Relaxed surfaces of ScTi13N16 (P4/mmm)

Miller indices refer to the conventional cell with roughly a = 5.9 Å, c = 8.4 Å. A slab's termination, or an adsorbate's site, needn't be the most stable one. Unless it was free, the lattice is the bulk crystal's, which may come from another functional.

A (001) slab (32 N, 2 Sc and 26 Ti atoms), relaxed in r2SCAN with the first 30 atoms held:
60
Lattice="5.9555 0 0 0 5.9555 0 0 0 29.6501" pbc="T T F"
Ti 2.978 0 11.662
N 1.539 1.539 11.662
N 4.417 1.539 11.662
Ti 0 2.978 11.662
Ti 2.978 2.978 11.662
N 1.539 4.417 11.662
N 4.417 4.417 11.662
N 2.978 2.978 13.693
N 0 0 13.765
N 2.978 0 13.764
Ti 1.488 1.488 13.775
Ti 4.468 1.488 13.775
N 0 2.978 13.764
Ti 1.488 4.468 13.775
Ti 4.468 4.468 13.775
Sc 0 0 15.875
Ti 2.978 0 15.875
N 1.489 1.489 15.875
N 4.467 1.489 15.875
Ti 0 2.978 15.875
N 1.489 4.467 15.875
N 4.467 4.467 15.875
N 0 0 17.985
N 2.978 0 17.985
Ti 1.488 1.488 17.974
Ti 4.468 1.488 17.974
N 0 2.978 17.985
Ti 1.488 4.468 17.974
Ti 4.468 4.468 17.974
N 2.978 2.978 18.057
Sc 0 0 7.298
N 1.468 1.468 7.519
N 4.487 1.468 7.519
N 1.468 4.487 7.519
N 4.487 4.487 7.519
Ti 2.978 0 7.561
Ti 0 2.978 7.561
N 0 0 9.505
N 2.978 0 9.519
Ti 1.478 1.478 9.527
Ti 4.477 1.478 9.527
N 0 2.978 9.519
Ti 1.478 4.477 9.527
Ti 4.477 4.477 9.527
N 2.978 2.978 9.659
Ti 2.978 0 20.058
N 1.523 1.523 20.118
N 4.433 1.523 20.118
Ti 0 2.978 20.058
Ti 2.978 2.978 20.06
N 1.523 4.433 20.118
N 4.433 4.433 20.118
Ti 1.456 1.456 22.047
Ti 4.499 1.456 22.047
Ti 1.456 4.499 22.047
Ti 4.499 4.499 22.047
N 2.978 0 22.202
N 0 2.978 22.202
N 2.978 2.978 22.205
N 0 0 22.364

A (001) slab (32 N, 2 Sc and 26 Ti atoms), relaxed in r2SCAN with the first 30 atoms held:
60
Lattice="5.9555 0 0 0 5.9555 0 0 0 29.7192" pbc="T T F"
Sc 0 0 11.662
Ti 2.978 0 11.662
N 1.489 1.489 11.662
N 4.467 1.489 11.662
Ti 0 2.978 11.662
N 1.489 4.467 11.662
N 4.467 4.467 11.662
N 0 0 13.773
N 2.978 0 13.773
Ti 1.488 1.488 13.762
Ti 4.468 1.488 13.762
N 0 2.978 13.773
N 2.978 2.978 13.844
Ti 1.488 4.468 13.762
Ti 4.468 4.468 13.762
Ti 2.978 0 15.875
N 1.539 1.539 15.875
N 4.417 1.539 15.875
Ti 0 2.978 15.875
Ti 2.978 2.978 15.875
N 1.539 4.417 15.875
N 4.417 4.417 15.875
N 2.978 2.978 17.905
N 0 0 17.977
N 2.978 0 17.977
Ti 1.488 1.488 17.988
Ti 4.468 1.488 17.988
N 0 2.978 17.977
Ti 1.488 4.468 17.988
Ti 4.468 4.468 17.988
Ti 2.978 0 7.549
N 1.561 1.561 7.494
N 4.394 1.561 7.494
Ti 0 2.978 7.549
Ti 2.978 2.978 7.515
N 1.561 4.394 7.494
N 4.394 4.394 7.494
N 2.978 0 9.512
N 0 2.978 9.512
N 2.978 2.978 9.463
N 0 0 9.566
Ti 1.477 1.477 9.559
Ti 4.478 1.477 9.559
Ti 1.477 4.478 9.559
Ti 4.478 4.478 9.559
Sc 0 0 20.084
Ti 2.978 0 20.058
N 1.495 1.495 20.135
N 4.461 1.495 20.135
Ti 0 2.978 20.058
N 1.495 4.461 20.135
N 4.461 4.461 20.135
Ti 1.526 1.526 22.063
Ti 4.429 1.526 22.063
Ti 1.526 4.429 22.063
Ti 4.429 4.429 22.063
N 2.978 0 22.211
N 0 2.978 22.211
N 0 0 22.276
N 2.978 2.978 22.406
